Relaxed surfaces of SiCLi (P-3m1)

Miller indices refer to the conventional cell with roughly a = 3.1 Å, c = 6.5 Å. A slab's termination, or an adsorbate's site, needn't be the most stable one. Unless it was free, the lattice is the bulk crystal's, which may come from another functional.

A (0001) slab (4 C, 4 Li and 4 Si atoms), relaxed in r2SCAN:
12
Lattice="3.0789 0 0 -1.5394 2.6664 0 0 0 29.4588" pbc="T T F"
Li 0 1.778 7.153
C 1.539 0.889 8.37
Si 0 0 9.008
Si 0 0 11.395
C 0 1.778 12.018
Li 1.539 0.889 13.284
Li 0 1.778 16.175
C 1.539 0.889 17.441
Si 0 0 18.063
Si 0 0 20.451
C 0 1.778 21.089
Li 1.539 0.889 22.306
